Relaxed structures from a DFT study of an adatom of Al on free-standing monolayer phosphorene

They can include metastable forms and reference structures, such as a clean host or a free molecule. Learned potentials proposed many of the starting structures, and made any amorphous part.

A slab (AlP144, charge +1), relaxed in HSE06:
145
Lattice="19.7035 0 0 0 27.4992 0 0 0 18" pbc="T T F"
P 1.737 25.602 7.087
P 17.967 25.603 7.088
P 0 26.977 7.269
P 0 22.335 7.371
P 1.692 20.934 7.547
P 18.011 20.934 7.547
P 8.217 25.626 7.512
P 11.487 25.626 7.512
P 4.926 25.687 7.471
P 14.777 25.687 7.471
P 6.595 27.124 7.53
P 9.852 27.105 7.548
P 13.109 27.124 7.53
P 3.274 27.162 7.463
P 16.429 27.162 7.464
P 4.933 21.014 7.623
P 8.209 21.013 7.62
P 11.495 21.013 7.62
P 14.771 21.015 7.623
P 3.282 22.465 7.558
P 6.57 22.489 7.563
P 9.852 22.482 7.568
P 13.134 22.489 7.563
P 16.422 22.466 7.559
P 4.909 2.711 7.733
P 8.205 2.727 7.703
P 11.499 2.727 7.703
P 14.794 2.711 7.733
P 0 17.87 7.732
P 3.29 17.881 7.744
P 16.414 17.881 7.744
P 3.262 4.172 7.821
P 6.55 4.182 7.777
P 9.852 4.195 7.757
P 13.154 4.182 7.777
P 16.442 4.171 7.821
P 1.65 16.411 7.782
P 4.934 16.419 7.794
P 8.212 16.433 7.797
P 11.492 16.433 7.797
P 14.769 16.42 7.794
P 18.054 16.411 7.782
P 6.567 17.897 7.75
P 9.852 17.903 7.751
P 13.136 17.897 7.75
P 1.594 2.718 7.866
P 18.109 2.718 7.866
P 0 4.224 7.852
P 1.64 7.29 7.901
P 4.927 7.298 7.86
P 8.207 7.292 7.852
P 11.496 7.292 7.852
P 14.776 7.298 7.86
P 18.063 7.29 7.901
P 0 8.758 7.904
P 3.28 8.759 7.894
P 6.57 8.766 7.875
P 9.852 8.757 7.875
P 13.134 8.766 7.875
P 16.423 8.759 7.894
P 1.643 11.855 7.889
P 4.929 11.858 7.885
P 8.212 11.861 7.883
P 11.492 11.861 7.883
P 14.775 11.858 7.886
P 18.06 11.855 7.889
P 0 13.321 7.871
P 3.285 13.324 7.87
P 6.57 13.327 7.87
P 9.852 13.331 7.868
P 13.134 13.327 7.87
P 16.419 13.324 7.871
P 1.598 24.8 9.15
P 18.107 24.8 9.151
P 0 23.318 9.357
P 3.221 0.329 9.643
P 6.589 0.314 9.649
P 13.115 0.315 9.649
P 16.482 0.33 9.644
P 9.852 23.349 9.625
P 3.27 23.417 9.613
P 6.55 23.373 9.613
P 13.153 23.373 9.613
P 16.434 23.417 9.613
P 8.211 24.824 9.598
P 11.493 24.824 9.598
P 4.929 24.87 9.553
P 14.775 24.87 9.554
Al 0.001 26.705 9.602
P 9.852 0.345 9.663
P 4.921 1.74 9.748
P 14.782 1.741 9.748
P 8.208 1.809 9.739
P 11.495 1.809 9.739
P 1.635 20.252 9.673
P 4.923 20.266 9.73
P 8.207 20.275 9.732
P 11.497 20.275 9.732
P 14.78 20.266 9.73
P 18.069 20.252 9.673
P 0 18.782 9.768
P 3.284 18.794 9.784
P 6.569 18.801 9.795
P 9.852 18.808 9.795
P 13.135 18.801 9.795
P 16.42 18.794 9.784
P 6.566 4.949 9.878
P 9.852 4.945 9.862
P 13.138 4.949 9.878
P 0 4.989 9.94
P 3.298 4.97 9.914
P 16.405 4.97 9.914
P 4.939 6.436 9.919
P 8.211 6.416 9.909
P 11.493 6.415 9.909
P 14.765 6.436 9.919
P 0 14.187 9.93
P 3.286 14.188 9.931
P 6.572 14.189 9.932
P 9.852 14.193 9.931
P 13.132 14.189 9.932
P 16.418 14.188 9.931
P 1.642 15.657 9.885
P 4.929 15.658 9.894
P 8.21 15.664 9.897
P 11.494 15.664 9.897
P 14.775 15.658 9.894
P 18.061 15.657 9.885
P 1.818 2.009 9.971
P 17.886 2.009 9.971
P 1.661 6.446 9.971
P 18.042 6.446 9.971
P 0 9.581 9.98
P 3.288 9.577 9.973
P 6.571 9.571 9.96
P 9.852 9.567 9.959
P 13.133 9.571 9.96
P 16.416 9.577 9.973
P 1.646 11.049 9.973
P 4.932 11.046 9.966
P 8.213 11.041 9.962
P 11.491 11.041 9.962
P 14.772 11.046 9.967
P 18.058 11.049 9.973
P 0 1.089 10.913

A slab (AlP144, net moment 1 μB), relaxed in HSE06:
145
Lattice="19.7035 0 0 0 27.4992 0 0 0 18" pbc="T T F"
P 1.708 25.567 7.23
P 17.997 25.566 7.231
P 0 26.994 7.177
P 0 17.907 7.439
P 3.287 17.905 7.438
P 6.569 17.905 7.442
P 9.852 17.906 7.44
P 13.135 17.905 7.442
P 16.417 17.904 7.437
P 1.656 21.022 7.398
P 4.938 21.01 7.407
P 8.208 21.032 7.414
P 11.496 21.032 7.414
P 14.766 21.01 7.407
P 18.048 21.022 7.398
P 0 22.478 7.373
P 3.301 22.49 7.413
P 6.564 22.5 7.41
P 9.852 22.501 7.415
P 13.14 22.5 7.41
P 16.403 22.491 7.412
P 14.777 11.85 7.549
P 8.211 11.85 7.548
P 11.493 11.85 7.548
P 0 13.317 7.521
P 3.283 13.318 7.52
P 6.568 13.319 7.52
P 9.852 13.32 7.519
P 13.135 13.319 7.519
P 16.42 13.318 7.519
P 1.642 16.438 7.46
P 4.928 16.435 7.461
P 8.211 16.435 7.461
P 11.492 16.435 7.461
P 14.776 16.434 7.46
P 18.061 16.438 7.459
P 8.211 25.639 7.457
P 11.493 25.639 7.456
P 4.914 25.679 7.46
P 14.79 25.679 7.46
P 3.251 27.132 7.486
P 6.577 27.121 7.509
P 9.852 27.111 7.509
P 13.127 27.121 7.508
P 16.453 27.131 7.485
P 8.205 2.704 7.623
P 11.498 2.704 7.623
P 9.852 4.17 7.637
P 4.93 7.279 7.626
P 8.208 7.273 7.623
P 11.495 7.273 7.623
P 14.774 7.279 7.625
P 0 8.739 7.626
P 3.281 8.741 7.618
P 6.572 8.748 7.602
P 9.852 8.738 7.605
P 13.132 8.748 7.601
P 16.422 8.741 7.617
P 1.642 11.848 7.554
P 4.926 11.85 7.55
P 18.062 11.848 7.553
P 4.911 2.693 7.651
P 14.793 2.694 7.65
P 0 4.215 7.717
P 3.27 4.162 7.688
P 6.553 4.162 7.653
P 13.15 4.162 7.652
P 16.434 4.163 7.687
P 1.641 7.271 7.664
P 18.062 7.271 7.663
P 1.599 2.713 7.773
P 18.105 2.713 7.772
P 1.584 24.806 9.341
P 18.119 24.806 9.342
P 6.57 18.747 9.511
P 13.134 18.747 9.511
P 0 18.753 9.507
P 3.281 18.755 9.503
P 9.852 18.753 9.507
P 16.423 18.755 9.503
P 1.64 20.224 9.486
P 4.928 20.218 9.493
P 8.208 20.219 9.495
P 11.496 20.219 9.495
P 14.776 20.217 9.493
P 18.064 20.224 9.486
P 0 23.285 9.458
P 3.282 23.327 9.492
P 6.554 23.317 9.491
P 9.852 23.306 9.496
P 13.15 23.317 9.491
P 16.422 23.327 9.491
P 4.919 24.794 9.511
P 8.207 24.772 9.514
P 11.497 24.772 9.514
P 14.785 24.794 9.511
Al 0.002 26.785 9.51
P 6.582 0.337 9.619
P 13.122 0.337 9.618
P 3.221 0.378 9.638
P 9.852 0.359 9.618
P 16.483 0.379 9.636
P 1.644 11.073 9.65
P 4.93 11.071 9.644
P 8.212 11.068 9.641
P 11.492 11.068 9.64
P 14.774 11.071 9.643
P 18.059 11.073 9.649
P 0 14.183 9.58
P 3.283 14.182 9.58
P 6.568 14.181 9.58
P 9.852 14.179 9.581
P 13.135 14.181 9.58
P 16.42 14.182 9.579
P 4.926 15.649 9.552
P 8.211 15.648 9.553
P 11.493 15.648 9.552
P 14.778 15.649 9.551
P 1.642 15.651 9.551
P 18.062 15.651 9.551
P 4.926 1.782 9.693
P 8.209 1.826 9.676
P 11.495 1.827 9.676
P 14.778 1.783 9.692
P 6.566 4.998 9.725
P 9.852 4.993 9.713
P 13.137 4.998 9.724
P 4.94 6.486 9.712
P 8.212 6.464 9.707
P 11.492 6.464 9.707
P 14.764 6.486 9.711
P 0 9.606 9.683
P 3.287 9.604 9.678
P 6.57 9.6 9.667
P 9.852 9.597 9.668
P 13.134 9.6 9.666
P 16.416 9.604 9.677
P 0 5.04 9.781
P 3.3 5.021 9.756
P 16.404 5.021 9.755
P 1.661 6.497 9.76
P 18.043 6.498 9.76
P 1.82 2.084 9.899
P 17.884 2.085 9.898
P -0.001 1.188 10.823

A slab (AlP144, charge -1), relaxed in r2SCAN+rVV10:
145
Lattice="19.7268 0 0 0 27.5215 0 0 0 18" pbc="T T F"
P 0 27.03 7.172
P 8.219 16.449 7.348
P 11.509 16.449 7.349
P 0 17.94 7.336
P 3.287 17.929 7.328
P 6.574 17.924 7.334
P 9.864 17.919 7.329
P 13.154 17.924 7.336
P 16.44 17.929 7.329
P 4.945 21.021 7.323
P 14.782 21.021 7.324
P 1.64 21.078 7.338
P 8.214 21.06 7.329
P 11.513 21.06 7.329
P 18.087 21.078 7.339
P 3.313 22.515 7.345
P 6.564 22.525 7.345
P 13.164 22.525 7.346
P 16.415 22.515 7.347
P 0 22.554 7.334
P 1.699 25.589 7.31
P 18.028 25.589 7.311
P 0 13.328 7.423
P 3.284 13.328 7.42
P 6.572 13.328 7.419
P 9.864 13.326 7.418
P 13.155 13.328 7.42
P 16.443 13.328 7.421
P 1.639 16.466 7.359
P 4.927 16.455 7.353
P 14.8 16.455 7.355
P 18.088 16.466 7.36
P 9.864 22.525 7.35
P 8.216 25.673 7.441
P 11.512 25.673 7.442
P 6.577 8.75 7.548
P 13.15 8.75 7.549
P 1.642 11.858 7.471
P 4.927 11.859 7.464
P 8.217 11.858 7.459
P 11.51 11.858 7.46
P 14.8 11.859 7.465
P 18.085 11.858 7.472
P 4.912 25.696 7.462
P 14.815 25.696 7.464
P 3.249 27.146 7.508
P 6.572 27.147 7.514
P 9.864 27.138 7.505
P 13.155 27.147 7.516
P 16.478 27.146 7.51
P 8.212 2.708 7.627
P 11.515 2.708 7.628
P 6.558 4.166 7.65
P 9.864 4.171 7.635
P 1.643 7.275 7.63
P 4.932 7.281 7.591
P 8.216 7.276 7.586
P 11.511 7.276 7.587
P 14.795 7.281 7.592
P 18.084 7.275 7.631
P 0 8.742 7.574
P 3.284 8.745 7.567
P 9.864 8.74 7.551
P 16.444 8.745 7.568
P 4.913 2.698 7.662
P 14.814 2.698 7.663
P 0 4.218 7.727
P 3.272 4.165 7.693
P 13.169 4.166 7.651
P 16.455 4.165 7.694
P 1.599 2.716 7.792
P 18.128 2.716 7.792
P 0.001 18.77 9.434
P 3.274 18.775 9.415
P 6.576 18.75 9.42
P 9.864 18.759 9.411
P 13.151 18.75 9.421
P 16.453 18.776 9.417
P 1.637 20.248 9.44
P 4.933 20.224 9.418
P 8.217 20.222 9.412
P 11.51 20.222 9.413
P 14.794 20.224 9.419
P 18.091 20.248 9.441
P 6.557 23.313 9.45
P 0 14.206 9.496
P 3.283 14.206 9.491
P 6.573 14.203 9.487
P 9.864 14.195 9.487
P 13.154 14.203 9.488
P 16.445 14.206 9.492
P 1.641 15.676 9.471
P 4.929 15.671 9.46
P 8.221 15.666 9.453
P 11.506 15.666 9.453
P 14.799 15.671 9.462
P 18.086 15.676 9.471
P 0.001 23.286 9.488
P 3.275 23.321 9.452
P 9.863 23.309 9.451
P 13.17 23.313 9.451
P 16.453 23.322 9.454
P 1.571 24.828 9.463
P 4.912 24.778 9.51
P 8.212 24.768 9.493
P 11.515 24.768 9.494
P 14.815 24.778 9.512
P 18.157 24.828 9.464
Al 0.001 26.808 9.504
P 6.585 0.338 9.636
P 13.142 0.338 9.638
P 9.863 0.361 9.627
P 0 9.634 9.638
P 3.289 9.634 9.632
P 6.576 9.629 9.615
P 9.863 9.625 9.615
P 13.151 9.629 9.616
P 16.438 9.634 9.632
P 1.644 11.102 9.591
P 4.934 11.1 9.58
P 8.221 11.096 9.572
P 11.506 11.096 9.572
P 14.793 11.1 9.581
P 18.083 11.102 9.592
P 3.222 0.403 9.678
P 16.506 0.404 9.68
P 4.936 1.794 9.722
P 8.217 1.826 9.691
P 11.51 1.826 9.692
P 14.791 1.795 9.724
P 6.574 5.022 9.726
P 9.863 5.016 9.714
P 13.153 5.022 9.727
P 4.946 6.513 9.7
P 8.221 6.488 9.692
P 11.506 6.488 9.692
P 14.781 6.513 9.701
P 0 5.066 9.799
P 3.302 5.051 9.766
P 16.425 5.051 9.766
P 1.66 6.528 9.753
P 18.067 6.528 9.754
P 1.815 2.113 9.939
P 17.913 2.114 9.939
P 0.001 1.2 10.828

A slab (AlP144, charge -1), relaxed in r2SCAN+rVV10:
145
Lattice="19.7268 0 0 0 27.5215 0 0 0 18" pbc="T T F"
P 18.091 25.646 7.022
P 0.009 27.096 7.096
P 16.448 27.097 7.098
P 18.09 2.753 7.193
P 1.654 21.041 7.238
P 14.803 21.043 7.24
P 18.091 21.041 7.221
P 4.93 21.059 7.244
P 8.229 21.054 7.244
P 11.528 21.061 7.244
P 0.008 22.506 7.205
P 3.284 22.527 7.232
P 6.581 22.522 7.235
P 9.876 22.523 7.234
P 13.173 22.53 7.232
P 16.448 22.508 7.205
P 1.663 25.634 7.157
P 4.941 25.641 7.209
P 11.514 25.643 7.209
P 14.793 25.636 7.158
P 8.228 25.65 7.228
P 3.298 27.116 7.203
P 6.582 27.117 7.246
P 9.873 27.118 7.247
P 13.157 27.118 7.206
P 1.641 2.698 7.303
P 4.93 2.687 7.315
P 8.227 2.7 7.319
P 11.524 2.689 7.319
P 14.813 2.699 7.308
P 0.029 4.195 7.294
P 3.287 4.159 7.345
P 6.574 4.159 7.34
P 9.879 4.16 7.343
P 13.167 4.16 7.348
P 16.425 4.195 7.297
P 1.65 11.855 7.344
P 14.802 11.858 7.345
P 18.089 11.857 7.342
P 0.007 13.323 7.327
P 3.292 13.324 7.333
P 6.579 13.323 7.334
P 9.872 13.324 7.334
P 13.16 13.327 7.333
P 16.446 13.325 7.327
P 1.652 16.449 7.288
P 4.935 16.458 7.293
P 8.229 16.459 7.294
P 11.522 16.46 7.293
P 14.804 16.451 7.288
P 18.091 16.452 7.284
P 0.009 17.917 7.268
P 3.29 17.925 7.275
P 6.581 17.926 7.278
P 9.876 17.927 7.278
P 13.168 17.928 7.276
P 16.448 17.918 7.268
P 1.651 7.279 7.358
P 4.928 7.264 7.372
P 8.225 7.269 7.376
P 11.522 7.266 7.375
P 14.8 7.281 7.362
P 18.088 7.279 7.352
P 0.007 8.744 7.359
P 3.294 8.744 7.369
P 6.576 8.731 7.374
P 9.874 8.732 7.375
P 13.156 8.745 7.372
P 16.444 8.745 7.361
P 4.935 11.855 7.352
P 8.226 11.857 7.35
P 11.518 11.857 7.353
P 16.531 0.368 9.231
P 19.647 0.368 9.227
P 18.089 24.824 9.153
P 3.287 0.339 9.336
P 13.167 0.34 9.339
P 18.09 1.926 9.287
P 1.644 20.237 9.349
P 4.936 20.244 9.346
P 8.229 20.248 9.346
P 11.522 20.247 9.346
P 18.092 20.241 9.34
P 0.002 23.366 9.313
P 3.282 23.373 9.324
P 6.579 23.354 9.327
P 9.876 23.355 9.327
P 13.173 23.375 9.325
P 16.45 23.367 9.314
P 1.635 24.846 9.276
P 4.938 24.829 9.311
P 8.227 24.82 9.323
P 11.516 24.831 9.312
P 14.819 24.849 9.278
P 6.579 0.366 9.365
P 9.875 0.367 9.365
P 1.623 1.779 9.408
P 4.922 1.828 9.393
P 8.227 1.835 9.399
P 11.533 1.829 9.396
P 14.83 1.78 9.413
P 6.576 4.957 9.446
P 9.875 4.958 9.449
P 16.458 4.965 9.43
P 19.718 4.964 9.427
P 0.004 14.178 9.418
P 3.292 14.181 9.418
P 6.584 14.182 9.416
P 9.871 14.184 9.416
P 13.163 14.183 9.419
P 16.45 14.178 9.419
P 1.647 15.647 9.398
P 4.937 15.648 9.397
P 11.518 15.65 9.397
P 14.809 15.649 9.399
P 18.091 15.648 9.398
P 8.227 15.654 9.395
P 0.003 18.768 9.362
P 3.293 18.775 9.365
P 6.584 18.779 9.362
P 9.875 18.78 9.362
P 13.165 18.777 9.366
P 16.455 18.769 9.362
P 14.815 20.239 9.35
P 3.282 4.963 9.454
P 13.168 4.964 9.458
P 1.636 6.429 9.456
P 4.932 6.43 9.464
P 8.225 6.423 9.464
P 11.519 6.432 9.467
P 14.813 6.43 9.46
P 18.088 6.445 9.453
P 0.001 9.574 9.462
P 3.289 9.577 9.465
P 6.581 9.573 9.463
P 9.87 9.574 9.463
P 13.161 9.579 9.467
P 16.449 9.576 9.464
P 1.643 11.044 9.452
P 4.936 11.044 9.455
P 8.225 11.044 9.45
P 11.514 11.046 9.456
P 14.807 11.046 9.453
P 18.089 11.048 9.453
Al 18.091 26.626 10.978

A slab (AlP144, charge -1), relaxed in r2SCAN+rVV10:
145
Lattice="19.7268 0 0 0 27.5215 0 0 0 18" pbc="T T F"
P 18.083 25.633 7.032
P 18.083 2.747 7.13
P 0 27.084 7.086
P 16.439 27.084 7.091
P 1.636 2.692 7.24
P 14.803 2.694 7.24
P 0.023 4.189 7.213
P 16.417 4.19 7.213
P 1.646 7.283 7.247
P 14.794 7.283 7.249
P 18.084 7.282 7.241
P 0.001 8.748 7.245
P 16.439 8.748 7.246
P 1.644 11.877 7.248
P 14.797 11.876 7.249
P 18.084 11.878 7.246
P 0.001 22.51 7.236
P 16.44 22.512 7.242
P 1.655 25.624 7.16
P 4.935 25.632 7.209
P 8.222 25.64 7.233
P 11.508 25.63 7.22
P 14.786 25.623 7.172
P 3.291 27.107 7.186
P 6.577 27.107 7.229
P 9.867 27.107 7.234
P 13.15 27.105 7.195
P 4.924 2.68 7.251
P 8.221 2.692 7.255
P 11.517 2.68 7.252
P 3.282 4.153 7.261
P 6.569 4.152 7.256
P 9.873 4.153 7.257
P 13.158 4.155 7.262
P 4.924 7.268 7.26
P 8.221 7.272 7.264
P 11.517 7.269 7.262
P 3.29 8.749 7.253
P 6.572 8.736 7.257
P 9.869 8.736 7.259
P 13.151 8.749 7.256
P 4.929 11.876 7.256
P 8.22 11.877 7.254
P 11.512 11.875 7.257
P 0 13.345 7.252
P 3.286 13.347 7.258
P 6.574 13.345 7.258
P 9.867 13.344 7.258
P 13.155 13.346 7.258
P 16.44 13.345 7.252
P 1.644 16.47 7.268
P 4.927 16.479 7.272
P 8.221 16.479 7.272
P 11.515 16.479 7.271
P 14.797 16.471 7.268
P 18.084 16.473 7.265
P 0.001 17.938 7.27
P 3.281 17.945 7.276
P 6.573 17.945 7.277
P 9.869 17.946 7.277
P 13.16 17.947 7.277
P 16.44 17.938 7.271
P 1.646 21.046 7.265
P 14.795 21.048 7.272
P 18.083 21.047 7.253
P 4.923 21.064 7.266
P 8.222 21.059 7.27
P 11.52 21.066 7.274
P 3.277 22.531 7.256
P 6.574 22.526 7.26
P 9.869 22.527 7.266
P 13.165 22.533 7.267
P 16.526 0.389 9.207
P 19.642 0.389 9.203
P 18.084 1.949 9.237
P 18.086 24.835 9.172
P 3.28 0.36 9.306
P 6.572 0.387 9.335
P 9.869 0.389 9.338
P 13.162 0.364 9.313
P 4.915 1.849 9.34
P 8.22 1.857 9.347
P 11.526 1.852 9.342
P 16.454 4.979 9.337
P 19.714 4.98 9.337
P 1.632 6.444 9.35
P 18.084 6.46 9.348
P 6.576 9.574 9.347
P 9.865 9.574 9.348
P 16.445 9.575 9.349
P 19.723 9.575 9.349
P 1.639 11.044 9.346
P 4.932 11.043 9.349
P 8.22 11.043 9.345
P 14.802 11.044 9.348
P 18.084 11.047 9.348
P 3.275 23.387 9.345
P 6.571 23.366 9.348
P 16.447 23.378 9.347
P 19.724 23.377 9.34
P 4.93 24.843 9.319
P 8.219 24.833 9.336
P 11.51 24.842 9.331
P 1.629 24.86 9.288
P 14.814 24.861 9.3
P 1.617 1.802 9.354
P 14.825 1.805 9.355
P 3.278 4.98 9.361
P 6.571 4.974 9.353
P 9.869 4.974 9.354
P 13.163 4.98 9.363
P 4.927 6.446 9.357
P 8.22 6.44 9.357
P 11.514 6.446 9.36
P 14.809 6.444 9.352
P 3.284 9.578 9.35
P 13.156 9.578 9.352
P 11.509 11.044 9.351
P 3.285 14.169 9.358
P 6.577 14.169 9.354
P 9.864 14.169 9.354
P 13.156 14.168 9.358
P 16.443 14.164 9.358
P 19.724 14.164 9.359
P 1.639 15.635 9.364
P 4.931 15.635 9.362
P 8.221 15.64 9.359
P 11.51 15.635 9.361
P 14.801 15.634 9.364
P 18.084 15.634 9.365
P 3.285 18.771 9.375
P 6.574 18.774 9.37
P 9.866 18.774 9.372
P 13.157 18.77 9.378
P 16.448 18.764 9.377
P 19.721 18.765 9.375
P 1.636 20.234 9.372
P 4.927 20.242 9.365
P 8.22 20.243 9.368
P 11.514 20.241 9.371
P 14.806 20.233 9.378
P 18.084 20.239 9.367
P 9.868 23.366 9.354
P 13.167 23.387 9.357
Al 18.09 26.664 10.968

A slab (AlP144, charge -1, net moment 2 μB), relaxed in r2SCAN+rVV10:
145
Lattice="19.7268 0 0 0 27.5215 0 0 0 18" pbc="T T F"
P 18.086 25.613 7.04
P 19.72 27.074 7.125
P 18.067 2.742 7.235
P 1.659 25.621 7.193
P 4.943 25.635 7.232
P 11.506 25.642 7.242
P 14.789 25.634 7.207
P 3.295 27.104 7.217
P 6.585 27.11 7.241
P 9.86 27.111 7.241
P 13.151 27.115 7.222
P 16.457 27.081 7.152
P 1.633 2.695 7.317
P 4.922 2.709 7.298
P 8.212 2.715 7.287
P 11.503 2.726 7.284
P 14.782 2.719 7.302
P 0.009 4.184 7.308
P 3.276 4.173 7.325
P 6.563 4.182 7.315
P 9.855 4.189 7.309
P 13.138 4.204 7.299
P 16.412 4.202 7.295
P 1.659 21.023 7.324
P 4.94 21.041 7.335
P 8.229 21.042 7.335
P 14.802 21.048 7.345
P 18.089 21.031 7.328
P 11.521 21.054 7.346
P 0.011 22.493 7.296
P 3.292 22.505 7.302
P 6.585 22.511 7.302
P 9.87 22.515 7.309
P 13.164 22.524 7.32
P 16.453 22.51 7.312
P 8.223 25.633 7.252
P 1.643 7.3 7.375
P 4.926 7.3 7.374
P 8.213 7.301 7.369
P 11.499 7.307 7.367
P 14.784 7.305 7.368
P 18.078 7.3 7.374
P 3.285 8.771 7.393
P 6.571 8.771 7.391
P 9.852 8.776 7.388
P 13.142 8.777 7.385
P 16.433 8.769 7.389
P 19.724 8.766 7.393
P 1.644 11.883 7.422
P 4.933 11.885 7.422
P 8.218 11.884 7.421
P 11.504 11.886 7.419
P 14.793 11.884 7.419
P 18.082 11.883 7.42
P 0 13.35 7.425
P 3.288 13.351 7.425
P 6.576 13.354 7.426
P 9.861 13.354 7.424
P 13.15 13.353 7.424
P 16.439 13.351 7.424
P 1.65 16.459 7.407
P 4.938 16.462 7.409
P 8.224 16.467 7.411
P 11.512 16.467 7.412
P 14.797 16.463 7.41
P 18.086 16.459 7.407
P 0.004 17.926 7.392
P 3.293 17.928 7.391
P 6.58 17.933 7.394
P 9.868 17.935 7.396
P 13.157 17.934 7.396
P 16.443 17.929 7.395
P 19.623 0.327 9.247
P 18.103 24.846 9.178
P 3.282 0.349 9.333
P 16.532 0.322 9.279
P 6.574 0.389 9.348
P 9.869 0.401 9.343
P 13.161 0.38 9.33
P 18.07 1.908 9.312
P 4.934 24.842 9.343
P 1.638 24.867 9.315
P 14.81 24.885 9.328
P 1.617 1.786 9.391
P 4.91 1.836 9.376
P 14.81 1.831 9.374
P 8.217 1.862 9.367
P 11.526 1.855 9.365
P 3.277 4.962 9.432
P 6.568 4.971 9.424
P 9.86 4.975 9.42
P 13.145 4.97 9.413
P 16.433 4.964 9.411
P 19.714 4.961 9.421
P 8.212 6.441 9.449
P 11.504 6.444 9.447
P 14.79 6.437 9.443
P 1.65 20.252 9.439
P 4.935 20.257 9.448
P 8.225 20.261 9.45
P 18.091 20.254 9.441
P 0.015 23.369 9.372
P 3.279 23.388 9.377
P 6.577 23.373 9.381
P 9.873 23.38 9.388
P 13.17 23.402 9.396
P 16.446 23.396 9.389
P 8.222 24.843 9.362
P 11.512 24.856 9.356
P 1.633 6.432 9.453
P 4.921 6.435 9.454
P 18.075 6.436 9.453
P 3.285 9.574 9.497
P 6.573 9.575 9.496
P 9.859 9.576 9.493
P 13.145 9.575 9.491
P 16.435 9.572 9.493
P 19.723 9.572 9.497
P 1.641 11.042 9.511
P 4.929 11.045 9.511
P 8.216 11.047 9.512
P 11.503 11.046 9.508
P 14.791 11.042 9.507
P 18.079 11.042 9.51
P 0.002 14.181 9.518
P 3.291 14.181 9.519
P 6.578 14.183 9.52
P 9.865 14.183 9.519
P 13.151 14.181 9.518
P 16.44 14.181 9.518
P 1.647 15.651 9.509
P 4.934 15.653 9.512
P 8.222 15.654 9.514
P 11.51 15.654 9.513
P 14.796 15.65 9.511
P 18.085 15.651 9.51
P 0.006 18.783 9.473
P 3.294 18.784 9.475
P 6.582 18.79 9.477
P 9.87 18.793 9.479
P 13.158 18.789 9.481
P 16.447 18.786 9.477
P 11.516 20.262 9.456
P 14.804 20.257 9.454
Al 18.14 26.624 10.96

A slab (AlP144, charge -1), relaxed in HSE06:
145
Lattice="19.7035 0 0 0 27.4992 0 0 0 18" pbc="T T F"
P -0.001 26.956 7.202
P 3.283 13.334 7.449
P 4.923 16.449 7.441
P 8.212 16.433 7.442
P 11.492 16.433 7.443
P 14.781 16.449 7.442
P 1.638 16.464 7.445
P 18.067 16.464 7.446
P 0 17.938 7.446
P 3.286 17.925 7.436
P 6.573 17.91 7.443
P 9.852 17.905 7.44
P 13.132 17.911 7.444
P 16.419 17.925 7.438
P 4.948 20.975 7.435
P 14.758 20.978 7.438
P 18.01 25.523 7.448
P 4.932 7.281 7.525
P 8.209 7.275 7.528
P 11.495 7.275 7.528
P 14.772 7.281 7.525
P 0 8.74 7.517
P 3.283 8.744 7.511
P 9.852 8.742 7.506
P 16.421 8.744 7.511
P 6.573 8.752 7.5
P 13.13 8.752 7.5
P 1.641 11.865 7.466
P 4.925 11.865 7.464
P 8.21 11.863 7.466
P 11.495 11.863 7.466
P 14.78 11.865 7.465
P 18.063 11.865 7.467
P 0 13.334 7.45
P 6.567 13.333 7.452
P 9.852 13.332 7.456
P 13.137 13.333 7.453
P 16.421 13.334 7.45
P 8.208 21.022 7.459
P 11.497 21.022 7.46
P 1.632 21.07 7.471
P 18.073 21.071 7.473
P 3.325 22.482 7.469
P 6.559 22.481 7.464
P 9.852 22.488 7.473
P 13.145 22.482 7.465
P 16.381 22.484 7.47
P 0.001 22.557 7.5
P 1.692 25.524 7.452
P 8.208 25.624 7.526
P 11.495 25.624 7.526
P 4.912 2.675 7.638
P 8.206 2.682 7.612
P 11.498 2.682 7.612
P 14.791 2.676 7.638
P 6.556 4.141 7.607
P 9.852 4.148 7.595
P 13.147 4.142 7.606
P 3.277 4.153 7.633
P 16.426 4.153 7.633
P 1.643 7.272 7.56
P 18.061 7.272 7.56
P 4.902 25.646 7.561
P 14.801 25.646 7.559
P 3.239 27.092 7.581
P 6.562 27.093 7.575
P 9.851 27.093 7.564
P 13.14 27.093 7.574
P 16.464 27.092 7.578
P 1.603 2.707 7.741
P 18.099 2.707 7.741
P -0.001 4.205 7.659
P 0 14.17 9.524
P 3.28 14.169 9.523
P 6.564 14.164 9.525
P 9.852 14.153 9.531
P 13.14 14.164 9.526
P 16.425 14.169 9.523
P 1.64 15.64 9.524
P 4.923 15.634 9.521
P 8.212 15.625 9.523
P 11.492 15.625 9.523
P 14.781 15.634 9.522
P 18.064 15.64 9.524
P 3.274 18.748 9.515
P 6.568 18.715 9.524
P 9.852 18.721 9.519
P 13.137 18.716 9.525
P 16.431 18.748 9.516
P 0.001 18.752 9.532
P 1.64 20.226 9.547
P 4.933 20.196 9.521
P 8.208 20.185 9.53
P 11.496 20.185 9.53
P 14.772 20.196 9.523
P 18.065 20.225 9.548
P 3.283 23.274 9.548
P 16.42 23.278 9.55
Al 0 26.81 9.54
P 4.939 6.509 9.618
P 8.212 6.485 9.619
P 11.492 6.485 9.619
P 14.764 6.51 9.618
P 0 9.602 9.577
P 3.286 9.601 9.574
P 6.569 9.598 9.567
P 9.852 9.596 9.57
P 13.135 9.598 9.567
P 16.418 9.601 9.574
P 1.643 11.069 9.555
P 4.928 11.068 9.551
P 8.211 11.065 9.551
P 11.493 11.065 9.551
P 14.776 11.068 9.551
P 18.061 11.069 9.555
P 0 23.29 9.631
P 6.548 23.291 9.55
P 9.852 23.287 9.553
P 13.155 23.292 9.551
P 4.903 24.747 9.604
P 8.202 24.744 9.576
P 11.501 24.745 9.577
P 14.799 24.75 9.603
P 1.573 24.834 9.613
P 18.127 24.831 9.609
P 3.216 0.426 9.697
P 6.575 0.362 9.665
P 9.852 0.379 9.657
P 13.128 0.362 9.664
P 16.487 0.424 9.696
P 4.928 1.82 9.706
P 8.208 1.846 9.683
P 11.496 1.847 9.683
P 14.776 1.819 9.705
P 3.3 5.046 9.685
P 6.566 5.023 9.66
P 9.852 5.016 9.651
P 13.138 5.023 9.659
P 16.403 5.046 9.685
P -0.001 5.062 9.71
P 1.659 6.52 9.664
P 18.044 6.52 9.664
P 1.814 2.152 9.886
P 17.886 2.152 9.885
P -0.002 1.277 10.798
